Relaxed structures from a DFT study of Ge on Te's site in free-standing monolayer 2H-MoTe2

They can include metastable forms and reference structures, such as a clean host or a free molecule. Learned potentials proposed many of the starting structures, and made any amorphous part.

A slab (GeMo36Te71, charge -2), relaxed in r2SCAN+rVV10:
108
Lattice="21.2375 0 0 -10.6187 18.3922 0 0 0 20" pbc="T T F"
Te 0.001 2.044 8.124
Te 3.543 2.033 8.238
Te 17.693 2.034 8.235
Te -1.762 5.116 8.239
Te 1.763 5.12 8.234
Te -8.837 17.37 8.234
Te 8.839 17.374 8.237
Te 7.081 2.037 8.276
Te 10.619 2.039 8.287
Te 14.157 2.036 8.278
Te 5.304 5.106 8.265
Te 8.847 5.105 8.291
Te 12.392 5.105 8.291
Te 15.935 5.106 8.267
Te -3.533 8.18 8.277
Te 0.001 8.188 8.258
Te 3.534 8.18 8.277
Te 7.074 8.176 8.291
Te 10.619 8.175 8.294
Te 14.165 8.176 8.292
Te -5.304 11.243 8.288
Te -1.767 11.246 8.284
Te 1.768 11.247 8.284
Te 5.306 11.243 8.287
Te 8.846 11.245 8.291
Te 12.393 11.245 8.291
Te -7.07 14.308 8.277
Te -3.532 14.305 8.284
Te 0.001 14.306 8.285
Te 3.533 14.305 8.284
Te 7.072 14.309 8.276
Te 10.62 14.312 8.266
Te -5.296 17.364 8.258
Te -1.765 17.366 8.284
Te 1.766 17.366 8.284
Te 5.298 17.364 8.258
Mo 0.004 0.073 9.976
Mo -1.708 3.025 9.977
Mo 1.706 3.034 9.975
Mo 5.302 3.063 10.05
Mo 0.003 6.145 10.036
Mo 8.851 15.336 10.05
Mo -7.069 18.384 10.035
Mo 7.067 18.388 10.036
Mo 8.847 3.056 10.078
Mo 12.391 3.056 10.078
Mo 15.937 3.062 10.051
Mo -3.533 6.127 10.051
Mo 3.532 6.125 10.05
Mo 7.069 6.125 10.073
Mo 10.619 6.129 10.083
Mo 14.17 6.125 10.074
Mo -5.299 9.2 10.079
Mo -1.76 9.2 10.069
Mo 1.76 9.201 10.068
Mo 5.3 9.2 10.078
Mo 8.847 9.198 10.083
Mo 12.392 9.198 10.083
Mo -7.07 12.269 10.079
Mo -3.535 12.265 10.08
Mo 0.001 12.267 10.08
Mo 3.536 12.265 10.08
Mo 7.072 12.27 10.078
Mo 10.62 12.275 10.073
Mo -8.849 15.336 10.05
Mo -5.3 15.333 10.069
Mo -1.765 15.325 10.08
Mo 1.766 15.325 10.08
Mo 5.302 15.334 10.068
Mo -3.54 18.383 10.068
Mo 0.001 18.388 10.08
Mo 3.541 18.383 10.069
Ge 0.002 2.044 11.711
Te 3.454 2.048 11.81
Te 17.782 2.048 11.814
Te -1.73 5.032 11.81
Te 1.732 5.035 11.813
Te -8.895 17.442 11.814
Te 8.896 17.443 11.811
Te 7.051 2.039 11.858
Te 10.619 2.04 11.872
Te 14.186 2.039 11.858
Te 5.28 5.093 11.852
Te 8.838 5.103 11.867
Te 12.4 5.103 11.868
Te 15.958 5.092 11.853
Te -3.521 8.153 11.859
Te 0.001 8.152 11.856
Te 3.521 8.153 11.857
Te 7.068 8.169 11.867
Te 10.619 8.175 11.874
Te 14.17 8.169 11.868
Te -5.305 11.243 11.873
Te -1.766 11.234 11.869
Te 1.768 11.235 11.869
Te 5.307 11.242 11.872
Te 8.849 11.254 11.868
Te 12.39 11.253 11.868
Te -7.088 14.333 11.858
Te -3.542 14.311 11.87
Te 0.001 14.306 11.876
Te 3.544 14.311 11.869
Te 7.09 14.333 11.857
Te 10.619 14.341 11.852
Te -5.328 17.383 11.855
Te -1.776 17.372 11.869
Te 1.776 17.372 11.87
Te 5.33 17.383 11.856

A slab (GeMo36Te71, charge -2), relaxed in HSE06:
108
Lattice="21.0747 0 0 -10.5374 18.2512 0 0 0 20" pbc="T T F"
Te 0.001 2.028 8.133
Te 3.52 2.016 8.239
Te 17.552 2.016 8.236
Te -1.75 5.083 8.238
Te 1.751 5.084 8.236
Te -8.765 17.234 8.236
Te 8.767 17.236 8.238
Te 7.028 2.021 8.281
Te 10.537 2.024 8.292
Te 14.046 2.021 8.281
Te 5.266 5.068 8.27
Te 8.78 5.066 8.295
Te 12.294 5.066 8.295
Te 15.809 5.068 8.27
Te -3.509 8.118 8.281
Te 0 8.128 8.263
Te 3.508 8.118 8.282
Te 7.021 8.113 8.295
Te 10.537 8.112 8.298
Te 14.053 8.112 8.295
Te -5.265 11.155 8.292
Te -1.755 11.16 8.289
Te 1.754 11.16 8.289
Te 5.265 11.155 8.292
Te 8.778 11.156 8.295
Te 12.297 11.156 8.295
Te -7.017 14.196 8.281
Te -3.506 14.193 8.289
Te 0 14.195 8.29
Te 3.505 14.193 8.289
Te 7.017 14.196 8.28
Te 10.538 14.199 8.269
Te -5.254 17.229 8.263
Te -1.751 17.232 8.29
Te 1.751 17.232 8.289
Te 5.254 17.229 8.262
Mo 0.003 0.062 9.967
Mo -1.704 3.008 9.967
Mo 1.702 3.014 9.968
Mo 5.263 3.04 10.047
Mo 15.812 3.04 10.046
Mo -3.509 6.079 10.046
Mo 0.002 6.099 10.031
Mo 3.508 6.079 10.046
Mo -8.783 15.216 10.046
Mo 8.783 15.215 10.045
Mo -7.012 18.242 10.031
Mo 7.01 18.245 10.03
Mo 8.779 3.033 10.076
Mo 12.294 3.034 10.076
Mo 7.016 6.079 10.071
Mo 10.537 6.082 10.081
Mo 14.058 6.078 10.071
Mo -5.261 9.128 10.076
Mo -1.749 9.13 10.065
Mo 1.748 9.13 10.066
Mo 5.262 9.128 10.076
Mo 8.78 9.126 10.08
Mo 12.295 9.126 10.08
Mo -7.019 12.172 10.076
Mo -3.51 12.169 10.078
Mo 0 12.173 10.078
Mo 3.51 12.169 10.078
Mo 7.019 12.173 10.075
Mo 10.538 12.178 10.071
Mo -5.26 15.214 10.066
Mo -1.752 15.206 10.078
Mo 1.751 15.207 10.078
Mo 5.261 15.214 10.065
Mo -3.513 18.242 10.066
Mo 0 18.248 10.078
Mo 3.512 18.241 10.065
Ge 0 2.028 11.723
Te 3.43 2.031 11.799
Te 6.997 2.024 11.847
Te 14.077 2.024 11.847
Te 17.643 2.031 11.8
Te -1.719 4.996 11.798
Te 1.719 4.998 11.801
Te 5.24 5.053 11.841
Te 15.834 5.053 11.84
Te -3.496 8.089 11.847
Te 0 8.089 11.844
Te 3.495 8.089 11.847
Te -7.036 14.221 11.847
Te 7.036 14.222 11.846
Te 10.537 14.228 11.84
Te -5.288 17.248 11.844
Te 5.288 17.248 11.844
Te -8.825 17.305 11.8
Te 8.826 17.307 11.797
Te 10.537 2.025 11.863
Te 8.771 5.064 11.859
Te 12.303 5.064 11.859
Te 7.015 8.106 11.859
Te 10.537 8.112 11.865
Te 14.059 8.106 11.858
Te -1.754 11.147 11.859
Te 1.754 11.148 11.86
Te -5.266 11.155 11.863
Te 5.266 11.155 11.862
Te 8.781 11.165 11.858
Te 12.293 11.165 11.859
Te -3.516 14.2 11.86
Te 0 14.195 11.867
Te 3.517 14.2 11.859
Te -1.762 17.238 11.86
Te 1.762 17.238 11.86

A slab (GeMo36Te71, charge +1, net moment 1 μB), relaxed in HSE06:
108
Lattice="21.0747 0 0 -10.5374 18.2512 0 0 0 20" pbc="T T F"
Te 3.577 2.022 8.166
Te 7.056 2.028 8.232
Te 14.028 2.031 8.245
Te 17.508 2.026 8.185
Te -1.781 5.126 8.152
Te 1.783 5.128 8.166
Te -3.525 8.128 8.246
Te 3.527 8.139 8.232
Te -1.756 11.161 8.245
Te 1.758 11.162 8.248
Te -7.016 14.176 8.245
Te -3.506 14.194 8.246
Te 7.015 14.174 8.244
Te -8.744 17.185 8.152
Te -1.747 17.236 8.248
Te 8.751 17.19 8.185
Te 0.011 2.033 8.333
Te 10.536 2.029 8.265
Te 5.268 5.07 8.285
Te 8.786 5.074 8.255
Te 12.288 5.073 8.258
Te 15.801 5.08 8.263
Te 0.004 8.111 8.275
Te 7.03 8.114 8.255
Te 10.535 8.111 8.269
Te 14.041 8.116 8.255
Te 8.781 11.147 8.258
Te 12.293 11.144 8.255
Te -5.268 11.154 8.268
Te 5.268 11.151 8.265
Te 0.001 14.196 8.263
Te 3.512 14.194 8.252
Te 10.543 14.186 8.265
Te -5.268 17.243 8.276
Te 1.756 17.237 8.251
Te 5.263 17.233 8.254
Mo 3.437 0.029 10.007
Mo 7.052 0.023 10.037
Mo 14.048 0.011 10.038
Mo 17.587 0.016 10.014
Mo 5.283 2.981 10.026
Mo 8.776 3.049 10.048
Mo 12.295 3.046 10.048
Mo 15.801 3.023 10.028
Mo 1.938 3.146 9.964
Mo 19.161 3.17 9.97
Mo -0.013 6.006 10.007
Mo -3.477 6.089 10.026
Mo 3.466 6.127 10.026
Mo 7.043 6.094 10.046
Mo 14.042 6.093 10.046
Mo -1.777 9.139 10.036
Mo 1.789 9.137 10.037
Mo 5.271 9.116 10.048
Mo 15.799 9.118 10.048
Mo -3.5 12.175 10.045
Mo 0 12.158 10.043
Mo 3.507 12.173 10.046
Mo 7.028 12.166 10.049
Mo 10.541 12.154 10.046
Mo 14.039 12.166 10.048
Mo -8.756 15.235 10.027
Mo -5.268 15.185 10.037
Mo -1.764 15.215 10.043
Mo 1.765 15.215 10.044
Mo 5.277 15.201 10.038
Mo 8.758 15.213 10.028
Mo 10.57 18.048 9.97
Mo 0.004 18.244 10.046
Mo 10.538 6.078 10.053
Mo 8.775 9.128 10.053
Mo 12.295 9.127 10.053
Ge 0.004 2.028 11.069
Te 3.508 2.027 11.827
Te 7.033 2.027 11.844
Te 10.536 2.027 11.831
Te 14.05 2.031 11.834
Te 17.569 2.032 11.819
Te -1.748 5.066 11.848
Te 1.752 5.067 11.827
Te 5.252 5.06 11.783
Te 8.78 5.071 11.844
Te 12.295 5.07 11.842
Te 15.817 5.071 11.806
Te -3.511 8.11 11.83
Te 0.004 8.083 11.778
Te 3.514 8.119 11.844
Te 7.024 8.109 11.844
Te 10.535 8.11 11.838
Te 14.047 8.112 11.845
Te -5.266 11.155 11.828
Te -1.754 11.153 11.838
Te 1.756 11.153 11.836
Te 5.266 11.152 11.831
Te 8.781 11.154 11.842
Te 12.293 11.151 11.845
Te -7.025 14.197 11.832
Te -3.512 14.199 11.838
Te 0 14.196 11.824
Te 3.517 14.199 11.835
Te 7.026 14.193 11.836
Te 10.543 14.204 11.804
Te -8.78 17.244 11.848
Te -1.756 17.238 11.836
Te 1.762 17.239 11.835
Te 5.283 17.245 11.806
Te 8.787 17.24 11.818
Te -5.292 17.256 11.777

A slab (GeMo36Te71), relaxed in HSE06:
108
Lattice="21.0747 0 0 -10.5374 18.2512 0 0 0 20" pbc="T T F"
Te 3.572 2.023 8.161
Te 7.052 2.024 8.226
Te 14.023 2.024 8.226
Te 17.503 2.023 8.16
Te -1.782 5.123 8.161
Te 1.782 5.123 8.161
Te 8.785 5.072 8.246
Te 12.29 5.072 8.246
Te -3.523 8.137 8.226
Te 3.523 8.136 8.226
Te 7.028 8.114 8.246
Te 14.046 8.114 8.246
Te -1.755 11.16 8.239
Te 1.756 11.16 8.239
Te 8.781 11.15 8.246
Te 12.293 11.15 8.246
Te -7.009 14.175 8.226
Te -3.506 14.192 8.239
Te 3.507 14.192 8.239
Te 7.009 14.175 8.226
Te -8.748 17.19 8.161
Te -1.751 17.233 8.239
Te 1.751 17.233 8.239
Te 8.748 17.19 8.161
Te 0 2.029 8.332
Te 10.537 2.027 8.273
Te 5.267 5.069 8.283
Te 15.808 5.069 8.283
Te 0 8.11 8.276
Te 10.537 8.112 8.276
Te -5.268 11.154 8.273
Te 5.268 11.154 8.273
Te 0 14.195 8.268
Te 10.537 14.199 8.284
Te -5.269 17.237 8.276
Te 5.269 17.237 8.276
Mo 3.448 0.038 10.001
Mo 7.057 0.02 10.031
Mo 14.018 0.02 10.031
Mo 17.627 0.038 10.001
Mo 5.281 2.977 10.02
Mo 15.793 2.977 10.02
Mo 1.933 3.143 9.962
Mo 8.764 3.052 10.041
Mo 12.31 3.052 10.041
Mo 19.142 3.144 9.962
Mo 0 6.008 10.001
Mo -3.463 6.127 10.02
Mo 3.463 6.126 10.02
Mo 7.049 6.098 10.039
Mo 10.537 6.063 10.045
Mo 14.025 6.098 10.039
Mo -1.79 9.143 10.031
Mo 1.79 9.143 10.031
Mo 5.269 9.106 10.041
Mo 8.763 9.136 10.045
Mo 12.311 9.136 10.045
Mo 15.806 9.106 10.041
Mo 0 12.148 10.038
Mo 10.537 12.141 10.039
Mo -3.491 12.179 10.04
Mo 3.491 12.179 10.04
Mo 7.042 12.177 10.041
Mo 14.032 12.177 10.041
Mo -8.719 15.233 10.02
Mo -5.27 15.171 10.031
Mo -1.773 15.219 10.038
Mo 1.773 15.219 10.038
Mo 5.271 15.171 10.031
Mo 8.719 15.233 10.02
Mo 10.537 18.05 9.962
Mo 0 18.227 10.04
Ge 0 2.03 11.061
Te 3.505 2.028 11.824
Te 7.029 2.023 11.838
Te 10.537 2.025 11.81
Te 14.046 2.023 11.838
Te 17.57 2.028 11.824
Te -1.752 5.063 11.824
Te 1.752 5.062 11.824
Te 5.251 5.059 11.771
Te 8.778 5.069 11.84
Te 12.296 5.069 11.839
Te 15.823 5.059 11.771
Te -3.51 8.117 11.838
Te 0 8.083 11.766
Te 3.51 8.117 11.838
Te 7.023 8.11 11.839
Te 10.537 8.112 11.815
Te 14.052 8.11 11.839
Te -5.267 11.155 11.81
Te -1.754 11.151 11.835
Te 1.754 11.151 11.835
Te 5.267 11.155 11.81
Te 8.782 11.157 11.84
Te 12.293 11.157 11.84
Te -7.019 14.195 11.838
Te -3.513 14.198 11.835
Te 0 14.195 11.809
Te 3.513 14.198 11.835
Te 7.019 14.195 11.838
Te 10.537 14.217 11.771
Te -8.785 17.246 11.824
Te -1.759 17.236 11.834
Te 1.759 17.236 11.834
Te 8.785 17.246 11.824
Te -5.293 17.251 11.766
Te 5.293 17.251 11.766

A slab (GeMo36Te71, charge -1, net moment 1 μB), relaxed in HSE06:
108
Lattice="21.0747 0 0 -10.5374 18.2512 0 0 0 20" pbc="T T F"
Te 0 2.028 8.186
Te 3.54 2.016 8.183
Te 7.034 2.024 8.231
Te 10.537 2.026 8.248
Te 14.04 2.024 8.232
Te 17.535 2.016 8.183
Te -1.759 5.1 8.183
Te 1.76 5.1 8.183
Te 5.266 5.068 8.239
Te 8.781 5.069 8.244
Te 12.293 5.069 8.244
Te 15.809 5.068 8.239
Te -3.514 8.122 8.231
Te 0 8.125 8.23
Te 3.514 8.122 8.232
Te 7.024 8.112 8.244
Te 14.051 8.112 8.244
Te -5.267 11.154 8.248
Te -1.756 11.16 8.238
Te 1.756 11.16 8.238
Te 5.267 11.154 8.248
Te 8.78 11.154 8.245
Te 12.295 11.154 8.245
Te -7.017 14.189 8.232
Te -3.507 14.193 8.238
Te 0 14.195 8.244
Te 3.507 14.193 8.238
Te 7.017 14.189 8.232
Te 10.537 14.199 8.239
Te -8.757 17.219 8.183
Te -5.258 17.231 8.23
Te -1.751 17.234 8.238
Te 1.751 17.234 8.238
Te 5.257 17.231 8.23
Te 8.757 17.22 8.183
Te 10.537 8.112 8.252
Mo 1.785 3.059 9.942
Mo 19.29 3.058 9.942
Mo 10.537 18.218 9.941
Mo 3.51 0.002 9.992
Mo 7.032 0 10.02
Mo 14.042 -0.001 10.02
Mo 17.565 0.002 9.992
Mo 5.267 3.023 10.007
Mo 8.777 3.04 10.029
Mo 12.297 3.04 10.03
Mo 15.808 3.023 10.007
Mo -3.495 6.091 10.007
Mo 0 6.081 9.992
Mo 3.495 6.091 10.007
Mo 7.025 6.084 10.027
Mo 10.537 6.079 10.033
Mo 14.05 6.084 10.027
Mo -5.265 9.123 10.03
Mo -1.759 9.132 10.02
Mo 1.76 9.133 10.02
Mo 5.265 9.123 10.03
Mo 8.777 9.128 10.033
Mo 12.298 9.128 10.033
Mo -7.025 12.172 10.03
Mo -3.507 12.171 10.029
Mo 0 12.167 10.028
Mo 3.507 12.171 10.029
Mo 7.025 12.172 10.03
Mo 10.537 12.168 10.027
Mo -8.766 15.221 10.007
Mo -5.264 15.203 10.02
Mo -1.757 15.21 10.028
Mo 1.756 15.21 10.028
Mo 5.264 15.203 10.02
Mo 8.766 15.22 10.007
Mo 0 18.245 10.029
Ge 0 2.028 11.428
Te 3.467 2.027 11.778
Te 7.01 2.025 11.809
Te 10.537 2.026 11.813
Te 14.064 2.025 11.809
Te 17.607 2.026 11.778
Te -1.732 5.032 11.778
Te 1.732 5.032 11.779
Te 5.248 5.058 11.79
Te 8.775 5.067 11.817
Te 12.3 5.067 11.817
Te 15.827 5.058 11.79
Te -3.502 8.101 11.809
Te 0 8.096 11.791
Te 3.502 8.101 11.809
Te 7.019 8.108 11.817
Te 10.537 8.112 11.816
Te 14.056 8.108 11.817
Te -5.267 11.155 11.813
Te -1.754 11.151 11.815
Te 1.754 11.151 11.815
Te 5.267 11.155 11.813
Te 8.781 11.161 11.817
Te 12.293 11.161 11.817
Te -7.029 14.21 11.809
Te -3.514 14.199 11.815
Te 0 14.196 11.814
Te 3.514 14.199 11.815
Te 7.029 14.21 11.809
Te 10.537 14.22 11.79
Te -5.282 17.245 11.791
Te -1.76 17.237 11.815
Te 1.76 17.237 11.815
Te 5.282 17.245 11.791
Te -8.802 17.277 11.778
Te 8.802 17.277 11.778

A slab (GeMo36Te71, charge -1, net moment 1 μB), relaxed in HSE06:
108
Lattice="21.0747 0 0 -10.5374 18.2512 0 0 0 20" pbc="T T F"
Te -1.788 5.184 8.135
Te -8.698 17.151 8.135
Te 3.556 2.01 8.175
Te 7.048 2.021 8.239
Te 17.508 2.015 8.211
Te 1.763 5.114 8.176
Te 3.518 8.133 8.239
Te -3.524 8.165 8.232
Te -1.748 11.171 8.248
Te -6.983 14.157 8.232
Te -3.492 14.193 8.247
Te -1.745 17.233 8.25
Te 5.229 17.213 8.239
Te 8.744 17.194 8.21
Te 10.536 2.028 8.281
Te 14.032 2.025 8.252
Te 5.254 5.06 8.296
Te 8.781 5.069 8.26
Te 12.294 5.069 8.264
Te 15.818 5.086 8.288
Te 0.002 8.126 8.284
Te 7.025 8.109 8.261
Te 10.536 8.109 8.285
Te 14.048 8.117 8.259
Te 12.298 11.147 8.259
Te -5.258 11.159 8.275
Te 1.759 11.164 8.25
Te 5.268 11.15 8.281
Te 8.782 11.151 8.264
Te 0.004 14.197 8.273
Te 3.506 14.188 8.257
Te 7.014 14.179 8.252
Te 10.558 14.195 8.286
Te -5.254 17.231 8.284
Te 1.748 17.234 8.258
Te -0.043 2.003 8.363
Mo 3.461 0.013 10.008
Mo 7.064 0.015 10.041
Mo 5.272 2.968 10.028
Mo 15.789 3.015 10.033
Mo 1.907 3.127 9.964
Mo 19.138 3.271 9.976
Mo -0.014 6.031 10.009
Mo 3.451 6.122 10.028
Mo 7.04 6.091 10.05
Mo 14.036 6.102 10.05
Mo -3.466 6.168 10.028
Mo -1.786 9.16 10.04
Mo 1.79 9.15 10.042
Mo 10.547 12.145 10.049
Mo -7.024 12.167 10.05
Mo -3.485 12.182 10.049
Mo 0.005 12.158 10.049
Mo -8.685 15.206 10.027
Mo -5.253 15.165 10.039
Mo -1.762 15.217 10.049
Mo 5.258 15.193 10.044
Mo 8.751 15.206 10.032
Mo 10.645 17.98 9.975
Mo 3.495 18.249 10.044
Mo 6.974 18.219 10.013
Mo 8.763 3.048 10.053
Mo 12.3 3.045 10.054
Mo 10.535 6.066 10.057
Mo -5.268 9.125 10.05
Mo 5.265 9.105 10.053
Mo 8.765 9.13 10.056
Mo 12.308 9.132 10.055
Mo 3.496 12.171 10.052
Mo 7.032 12.169 10.053
Mo 1.765 15.213 10.051
Mo -0.004 18.234 10.052
Ge -0.068 1.988 11.037
Te 3.48 2.014 11.822
Te 7.021 2.02 11.846
Te 10.534 2.026 11.827
Te 14.056 2.024 11.839
Te 17.579 2.014 11.8
Te 1.728 5.046 11.822
Te 5.237 5.05 11.778
Te 8.774 5.067 11.847
Te 12.3 5.069 11.844
Te 15.835 5.079 11.789
Te -3.512 8.146 11.849
Te 0.001 8.097 11.776
Te 3.505 8.111 11.846
Te 7.02 8.105 11.847
Te 10.537 8.11 11.828
Te 14.054 8.114 11.846
Te 5.267 11.15 11.826
Te -5.257 11.16 11.825
Te -1.747 11.161 11.845
Te 1.756 11.154 11.846
Te 8.784 11.158 11.844
Te 12.299 11.154 11.845
Te -6.995 14.178 11.848
Te -3.501 14.198 11.845
Te 0.003 14.196 11.826
Te 3.513 14.193 11.841
Te 7.026 14.201 11.838
Te 10.561 14.213 11.788
Te -5.281 17.244 11.775
Te -1.755 17.235 11.846
Te 1.756 17.237 11.841
Te 5.257 17.229 11.827
Te 8.778 17.255 11.8
Te -1.765 5.125 11.865
Te -8.738 17.201 11.863

A slab (GeMo36Te71, charge -2), relaxed in HSE06:
108
Lattice="21.0747 0 0 -10.5374 18.2512 0 0 0 20" pbc="T T F"
Te 0 2.028 8.135
Te 3.522 2.016 8.235
Te 17.553 2.016 8.236
Te -1.75 5.084 8.236
Te 1.75 5.084 8.236
Te -8.766 17.236 8.236
Te 8.766 17.235 8.236
Te 7.028 2.021 8.281
Te 10.537 2.024 8.294
Te 14.047 2.021 8.281
Te 5.265 5.068 8.272
Te 8.78 5.066 8.295
Te 12.295 5.066 8.295
Te 15.81 5.068 8.272
Te -3.508 8.118 8.281
Te 0 8.128 8.264
Te 3.508 8.118 8.281
Te 7.021 8.112 8.295
Te 10.537 8.112 8.3
Te 14.054 8.113 8.295
Te -5.265 11.156 8.294
Te -1.755 11.16 8.288
Te 1.754 11.16 8.288
Te 5.265 11.155 8.293
Te 8.778 11.157 8.295
Te 12.296 11.157 8.295
Te -7.018 14.196 8.281
Te -3.506 14.194 8.288
Te 0 14.196 8.29
Te 3.506 14.194 8.288
Te 7.018 14.196 8.281
Te 10.537 14.2 8.272
Te -5.255 17.229 8.264
Te -1.751 17.232 8.288
Te 1.751 17.232 8.288
Te 5.255 17.229 8.264
Mo -0.001 0.059 9.967
Mo -1.704 3.013 9.967
Mo 1.705 3.012 9.967
Mo 5.261 3.037 10.047
Mo 15.813 3.037 10.047
Mo -3.505 6.08 10.047
Mo 0 6.098 10.031
Mo 3.505 6.08 10.046
Mo -8.781 15.218 10.046
Mo 8.781 15.218 10.047
Mo -7.013 18.245 10.031
Mo 7.013 18.244 10.031
Mo 8.778 3.035 10.076
Mo 12.297 3.035 10.076
Mo 7.017 6.079 10.071
Mo 10.537 6.08 10.081
Mo 14.058 6.079 10.072
Mo -5.261 9.127 10.076
Mo -1.749 9.131 10.065
Mo 1.75 9.131 10.065
Mo 5.261 9.127 10.076
Mo 8.778 9.127 10.081
Mo 12.297 9.127 10.081
Mo -7.02 12.174 10.076
Mo -3.508 12.17 10.077
Mo 0 12.172 10.077
Mo 3.508 12.17 10.077
Mo 7.02 12.174 10.076
Mo 10.537 12.177 10.072
Mo -5.261 15.213 10.065
Mo -1.753 15.208 10.077
Mo 1.753 15.207 10.077
Mo 5.26 15.213 10.065
Mo -3.511 18.243 10.065
Mo 0 18.246 10.077
Mo 3.511 18.243 10.065
Ge 0 2.028 11.724
Te 3.429 2.031 11.8
Te 6.997 2.024 11.847
Te 14.078 2.024 11.848
Te 17.646 2.031 11.8
Te -1.717 4.996 11.8
Te 1.717 4.996 11.799
Te 5.239 5.053 11.839
Te 15.836 5.053 11.839
Te -3.494 8.089 11.847
Te 0 8.09 11.843
Te 3.494 8.089 11.848
Te -7.035 14.222 11.848
Te 7.035 14.222 11.847
Te 10.537 14.23 11.839
Te -5.288 17.248 11.842
Te 5.288 17.248 11.843
Te -8.826 17.308 11.8
Te 8.825 17.308 11.8
Te 10.537 2.024 11.861
Te 8.771 5.064 11.86
Te 12.304 5.064 11.86
Te 7.015 8.106 11.859
Te 10.537 8.112 11.864
Te 14.06 8.106 11.86
Te -1.754 11.148 11.86
Te 1.754 11.148 11.859
Te -5.266 11.155 11.861
Te 5.266 11.155 11.861
Te 8.781 11.165 11.86
Te 12.294 11.166 11.86
Te -3.516 14.2 11.859
Te 0 14.196 11.865
Te 3.516 14.2 11.86
Te -1.762 17.238 11.86
Te 1.762 17.238 11.86

A slab (GeMo36Te71, charge +1, net moment 1 μB), relaxed in rev-vdW-DF2:
108
Lattice="21.2289 0 0 -10.6145 18.3848 0 0 0 20" pbc="T T F"
Te 3.599 2.036 8.139
Te 17.638 2.036 8.141
Te -1.79 5.158 8.142
Te 1.794 5.161 8.139
Te -8.81 17.317 8.142
Te 8.812 17.319 8.142
Te 7.105 2.041 8.208
Te 10.618 2.04 8.235
Te 14.132 2.041 8.213
Te 5.31 5.108 8.243
Te 8.853 5.109 8.227
Te 12.381 5.108 8.228
Te 15.923 5.106 8.246
Te -3.551 8.19 8.212
Te -0.001 8.175 8.239
Te 3.55 8.196 8.207
Te 7.081 8.176 8.226
Te 10.615 8.171 8.237
Te 14.147 8.173 8.23
Te -5.309 11.234 8.238
Te -1.772 11.241 8.221
Te 1.767 11.243 8.221
Te 5.306 11.238 8.235
Te 8.844 11.231 8.228
Te 12.383 11.229 8.23
Te -7.065 14.277 8.211
Te -3.534 14.294 8.222
Te -0.001 14.298 8.233
Te 3.532 14.296 8.221
Te 7.064 14.28 8.211
Te 10.614 14.3 8.248
Te -5.304 17.361 8.24
Te -1.762 17.358 8.221
Te 1.765 17.359 8.221
Te 5.306 17.361 8.242
Te 0.005 2.043 8.31
Mo 3.488 0.031 10.003
Mo 7.097 0.014 10.031
Mo 14.133 0.013 10.033
Mo 17.744 0.031 10.006
Mo 5.317 3.018 10.017
Mo 15.922 3.018 10.022
Mo 8.846 3.066 10.04
Mo 12.388 3.066 10.043
Mo 1.947 3.166 9.963
Mo 19.292 3.162 9.965
Mo 0.001 6.071 10.003
Mo 7.091 6.136 10.037
Mo 10.617 6.126 10.046
Mo 14.141 6.133 10.042
Mo -3.5 6.153 10.022
Mo 3.502 6.159 10.017
Mo -1.792 9.201 10.033
Mo 1.79 9.203 10.03
Mo 5.308 9.19 10.04
Mo 8.843 9.194 10.046
Mo 12.384 9.192 10.048
Mo 15.919 9.187 10.045
Mo 10.613 12.242 10.042
Mo -3.534 12.259 10.042
Mo -0.003 12.251 10.039
Mo 3.529 12.261 10.04
Mo 7.08 12.259 10.043
Mo 14.147 12.257 10.045
Mo -8.801 15.339 10.023
Mo -5.312 15.295 10.033
Mo -1.775 15.322 10.04
Mo 1.773 15.323 10.04
Mo 5.31 15.295 10.033
Mo 8.801 15.342 10.022
Mo 10.615 18.186 9.965
Mo 0.002 18.375 10.04
Ge 0.006 2.044 11.092
Te 3.535 2.042 11.846
Te 10.616 2.039 11.849
Te -1.759 5.1 11.848
Te 1.766 5.104 11.846
Te 5.294 5.099 11.806
Te 15.938 5.097 11.813
Te 0 8.148 11.804
Te 5.304 11.237 11.848
Te -0.001 14.298 11.847
Te 10.613 14.318 11.811
Te -8.845 17.373 11.848
Te -5.327 17.376 11.803
Te 5.328 17.375 11.805
Te 7.081 2.041 11.854
Te 14.154 2.04 11.856
Te 17.704 2.04 11.851
Te 8.845 5.106 11.857
Te 12.386 5.105 11.86
Te -3.537 8.171 11.857
Te 3.538 8.175 11.854
Te 7.075 8.17 11.857
Te 10.613 8.17 11.857
Te 14.152 8.168 11.861
Te -5.307 11.235 11.852
Te -1.769 11.233 11.855
Te 1.766 11.233 11.854
Te 8.844 11.237 11.86
Te 12.381 11.236 11.861
Te -7.074 14.299 11.859
Te -3.54 14.301 11.855
Te 3.538 14.301 11.855
Te 7.073 14.299 11.858
Te -1.771 17.362 11.854
Te 1.772 17.362 11.855
Te 8.849 17.374 11.85
